Relaxed structures: F-43m ZnS(111)B on P-3m1 SnS2(0001)

4 cells of ZnS(111)B on 4 of SnS2(0001), with [1-10] along [11-20]; the film is strained by −3.5% and −3.5% in the plane and +2.4% along its normal. The learned potential PET-MAD placed the film on the substrate, for up to three pairs of terminations. DFT then relaxed up to 6 Å on each side of the interface, with the rest of the substrate held and the rest of the film rigid, and the same atoms of each slab alone.

The interface (64 S, 16 Sn and 32 Zn atoms), relaxed in r2SCAN+rVV10:
112
Lattice="7.3279 0 0 -3.6639 6.3461 0 0 0 64" pbc="T T F"
S 1.834 1.06 7.559
S 5.498 1.06 7.559
S 0.002 4.234 7.559
S 3.666 4.234 7.559
Sn 0.002 0.003 9.024
Sn 3.666 0.003 9.024
Sn -1.83 3.176 9.024
Sn 1.834 3.176 9.024
S 0 2.118 10.487
S 3.664 2.118 10.487
S -1.832 5.291 10.487
S 1.832 5.291 10.487
S 1.832 1.058 13.484
S 5.496 1.058 13.484
S 0 4.231 13.484
S 3.664 4.231 13.484
Sn 0 0 14.948
Sn 3.664 0 14.948
Sn -1.832 3.173 14.948
Sn 1.832 3.173 14.948
S 0 2.115 16.412
S 3.664 2.115 16.412
S -1.832 5.288 16.412
S 1.832 5.288 16.412
S 1.832 1.058 19.412
S 5.496 1.058 19.412
S 0 4.231 19.412
S 3.664 4.231 19.412
Sn 0 0 20.876
Sn 3.664 0 20.876
Sn -1.832 3.173 20.876
Sn 1.832 3.173 20.876
S 0 2.115 22.34
S 3.664 2.115 22.34
S -1.832 5.288 22.34
S 1.832 5.288 22.34
S -1.831 3.174 25.38
S 1.848 3.175 25.38
S -3.656 6.334 25.38
S 0.007 6.344 25.401
Sn 0.008 2.113 26.818
Sn 3.672 2.117 26.856
Sn -1.827 5.283 26.855
Sn 1.843 5.284 26.855
S 1.827 1.062 28.305
S 5.518 1.063 28.305
S 0.008 4.213 28.305
S 3.672 4.229 28.312
S 3.674 2.042 31.308
S -1.771 5.297 31.308
S 1.796 5.3 31.308
Zn 2.187 3.355 32.308
Zn 5.164 3.352 32.308
Zn 3.677 5.931 32.309
Zn 0.012 6.328 32.288
S 0.013 0 34.579
S -1.802 3.142 34.577
S 1.826 3.143 34.577
S 0.012 6.326 34.611
Zn 1.859 1.029 35.449
Zn 5.493 1.028 35.449
Zn 0.012 4.227 35.449
Zn 3.676 4.21 35.447
S 1.844 1.037 37.76
S 5.508 1.037 37.76
S 0.012 4.21 37.76
S 3.676 4.21 37.76
Zn 0.012 2.094 38.622
Zn 3.676 2.094 38.622
Zn -1.82 5.267 38.622
Zn 1.844 5.267 38.622
S 0.012 2.095 40.935
S 3.676 2.095 40.935
S -1.82 5.268 40.935
S 1.844 5.268 40.935
Zn -1.82 3.152 41.797
Zn 1.844 3.152 41.797
Zn -3.652 6.325 41.797
Zn 0.012 6.325 41.797
S -1.82 3.152 44.109
S 1.844 3.152 44.109
S -3.652 6.325 44.109
S 0.012 6.325 44.109
Zn 1.844 1.036 44.971
Zn 5.508 1.036 44.971
Zn 0.012 4.209 44.971
Zn 3.676 4.209 44.971
S 1.844 1.037 47.283
S 5.508 1.037 47.283
S 0.012 4.21 47.283
S 3.676 4.21 47.283
Zn 0.012 2.094 48.145
Zn 3.676 2.094 48.145
Zn -1.82 5.267 48.145
Zn 1.844 5.267 48.145
S 1.84 5.271 50.411
S 3.687 2.103 50.483
S -0.04 2.18 50.47
S -1.774 5.185 50.469
Zn 0.052 0.004 51.083
Zn 1.847 3.175 51.296
Zn 0.028 6.323 51.3
Zn 5.445 3.119 51.573
S 3.664 6.325 53.332
S 3.78 0.012 53.637
S 1.917 3.243 53.63
Zn 1.834 1.044 53.804
S 5.35 3.065 54.018
Zn -0.061 4.176 54.072
Zn 5.718 0.799 54.84
Zn 3.578 4.518 54.84
S 2.581 5.696 56.458

The strained slab of F-43m ZnS(111)B alone (32 S and 32 Zn atoms), relaxed in r2SCAN+rVV10:
64
Lattice="7.3279 0 0 -3.6639 6.3461 0 0 0 38.4" pbc="T T F"
S 3.674 2.039 6.613
S -1.773 5.293 6.613
S 1.797 5.294 6.613
Zn 2.193 3.354 7.626
Zn 5.156 3.353 7.625
Zn 3.676 5.919 7.625
Zn 0.012 6.324 7.597
S -1.804 3.14 9.893
S 1.826 3.14 9.893
S -3.652 6.343 9.893
S 0.012 6.323 9.923
Zn 1.859 1.026 10.763
Zn 5.492 1.026 10.763
Zn 0.011 4.225 10.763
Zn 3.675 4.208 10.763
S 1.845 1.034 13.075
S 5.509 1.034 13.075
S 0.013 4.207 13.075
S 3.678 4.207 13.075
Zn 0.014 2.091 13.937
Zn 3.678 2.091 13.937
Zn -1.818 5.264 13.937
Zn 1.846 5.264 13.937
S 0.014 2.091 16.249
S 3.677 2.091 16.249
S -1.818 5.264 16.249
S 1.845 5.264 16.249
Zn -1.818 3.148 17.111
Zn 1.846 3.148 17.111
Zn -3.65 6.321 17.111
Zn 0.014 6.321 17.111
S -1.818 3.149 19.423
S 1.846 3.149 19.423
S -3.65 6.322 19.423
S 0.014 6.322 19.423
Zn 1.846 1.033 20.285
Zn 5.51 1.033 20.285
Zn 0.014 4.206 20.285
Zn 3.678 4.206 20.285
S 1.845 1.034 22.598
S 5.509 1.034 22.598
S 0.013 4.207 22.598
S 3.678 4.207 22.598
Zn 0.014 2.091 23.46
Zn 3.678 2.091 23.46
Zn -1.818 5.264 23.46
Zn 1.846 5.264 23.46
S 1.842 5.268 25.725
S 3.688 2.1 25.798
S -0.039 2.177 25.784
S -1.773 5.182 25.783
Zn 0.053 0.001 26.397
Zn 1.848 3.171 26.61
Zn 0.03 6.32 26.614
Zn 5.447 3.116 26.888
S 3.666 6.322 28.646
S 1.919 3.24 28.944
S 3.781 0.009 28.951
Zn 1.835 1.041 29.118
S 5.351 3.062 29.333
Zn -0.06 4.173 29.386
Zn 5.72 0.796 30.155
Zn 3.579 4.515 30.154
S 2.582 5.693 31.772
